Relaxed crystal structures

TlMgSbO4·6H2O (Pmn21), relaxed in r2SCAN+rVV10:
{"group": "Pmn2_1", "cell": {"a": 7.158, "b": 6.224, "c": 11.291}, "sites": [["Tl", "2a", 0, 0.1275, -0.0035], ["Mg", "2a", 0, 0.1288, 0.6571], ["H", "2a", 0, 0.6804, 0.6256], ["H", "2a", 0, 0.7943, 0.4993], ["H", "4b", 0.1101, 0.5069, 0.7717], ["H", "4b", 0.1797, 0.6921, 0.0761], ["H", "4b", 0.1854, 0.8913, 0.3085], ["H", "4b", 0.2038, 0.2698, 0.4618], ["H", "4b", 0.2267, 0.8797, 0.7903], ["Sb", "2a", 0, 0.5059, 0.2788], ["O", "2a", 0, 0.4408, 0.7307], ["O", "2a", 0, 0.5466, 0.1145], ["O", "2a", 0, 0.7761, 0.3543], ["O", "2a", 0, 0.82, 0.5864], ["O", "4b", 0.2171, 0.3619, 0.3271], ["O", "4b", 0.1961, 0.0356, 0.783], ["O", "4b", 0.2171, 0.2154, 0.5444]]}

TlCaAsO4·6H2O (Pmn21), relaxed in r2SCAN+rVV10:
{"group": "Pmn2_1", "cell": {"a": 7.105, "b": 6.37, "c": 11.56}, "sites": [["Tl", "2a", 0, 0.1076, 0.0051], ["Ca", "2a", 0, 0.131, 0.6566], ["H", "2a", 0, 0.6684, 0.6217], ["H", "2a", 0, 0.754, 0.492], ["H", "4b", 0.1131, 0.5332, 0.7771], ["H", "4b", 0.1571, 0.6554, 0.0825], ["H", "4b", 0.1726, 0.873, 0.3169], ["H", "4b", 0.2307, 0.2995, 0.4646], ["H", "4b", 0.2602, 0.8875, 0.8053], ["As", "2a", 0, 0.4857, 0.2866], ["O", "2a", 0, 0.4732, 0.7378], ["O", "2a", 0, 0.5073, 0.1415], ["O", "2a", 0, 0.7258, 0.3503], ["O", "2a", 0, 0.7965, 0.5748], ["O", "4b", 0.1965, 0.3581, 0.3303], ["O", "4b", 0.2166, 0.0357, 0.7982], ["O", "4b", 0.2543, 0.2438, 0.5441]]}

TlCaPO4·6H2O (Pmn21), relaxed in r2SCAN+rVV10:
{"group": "Pmn2_1", "cell": {"a": 6.968, "b": 6.285, "c": 11.426}, "sites": [["Tl", "2a", 0, 0.107, 0.0053], ["Ca", "2a", 0, 0.1262, 0.6551], ["H", "2a", 0, 0.6613, 0.6195], ["H", "2a", 0, 0.7438, 0.4871], ["H", "4b", 0.1164, 0.5299, 0.7787], ["H", "4b", 0.1562, 0.6487, 0.0848], ["H", "4b", 0.1683, 0.8727, 0.3138], ["H", "4b", 0.2293, 0.3103, 0.4638], ["H", "4b", 0.2712, 0.8801, 0.8042], ["P", "2a", 0, 0.4876, 0.2876], ["O", "2a", 0, 0.4703, 0.7398], ["O", "2a", 0, 0.5069, 0.1538], ["O", "2a", 0, 0.711, 0.3453], ["O", "2a", 0, 0.7893, 0.5706], ["O", "4b", 0.1821, 0.3684, 0.3286], ["O", "4b", 0.2228, 0.0286, 0.7962], ["O", "4b", 0.2566, 0.2502, 0.5428]]}

TlMgPO4·6H2O (Pmn21), relaxed in r2SCAN+rVV10:
{"group": "Pmn2_1", "cell": {"a": 6.764, "b": 6.088, "c": 11.146}, "sites": [["Tl", "2a", 0, 0.1332, 0.0083], ["Mg", "2a", 0, 0.1143, 0.3539], ["H", "2a", 0, 0.6634, 0.3849], ["H", "2a", 0, 0.7681, 0.5161], ["H", "4b", 0.1184, 0.4936, 0.2344], ["H", "4b", 0.1748, 0.6834, 0.9226], ["H", "4b", 0.1758, 0.8903, 0.706], ["H", "4b", 0.2052, 0.2906, 0.5444], ["H", "4b", 0.2474, 0.1379, 0.7208], ["P", "2a", 0, 0.5111, 0.7211], ["O", "2a", 0, 0.4304, 0.2755], ["O", "2a", 0, 0.5401, 0.8579], ["O", "2a", 0, 0.7398, 0.6596], ["O", "2a", 0, 0.8026, 0.4286], ["O", "4b", 0.1872, 0.3868, 0.6805], ["O", "4b", 0.2103, 0.0168, 0.2322], ["O", "4b", 0.2279, 0.2202, 0.4649]]}

RbMgSbO4·6H2O (Pmn21), relaxed in r2SCAN+rVV10:
{"group": "Pmn2_1", "cell": {"a": 7.04, "b": 6.205, "c": 11.597}, "sites": [["Rb", "2a", 0, 0.16, -0.0067], ["Mg", "2a", 0, 0.1154, 0.6557], ["H", "2a", 0, 0.6659, 0.6218], ["H", "2a", 0, 0.7896, 0.4996], ["H", "4b", 0.1107, 0.4946, 0.7707], ["H", "4b", 0.1781, 0.702, 0.082], ["H", "4b", 0.182, 0.911, 0.3056], ["H", "4b", 0.2077, 0.2705, 0.468], ["H", "4b", 0.2244, 0.8618, 0.7901], ["Sb", "2a", 0, 0.5194, 0.2891], ["O", "2a", 0, 0.4298, 0.7286], ["O", "2a", 0, 0.5521, 0.1287], ["O", "2a", 0, 0.7923, 0.3606], ["O", "2a", 0, 0.8073, 0.5853], ["O", "4b", 0.2225, 0.3798, 0.3377], ["O", "4b", 0.2021, 0.0171, 0.7741], ["O", "4b", 0.2202, 0.2074, 0.5464]]}
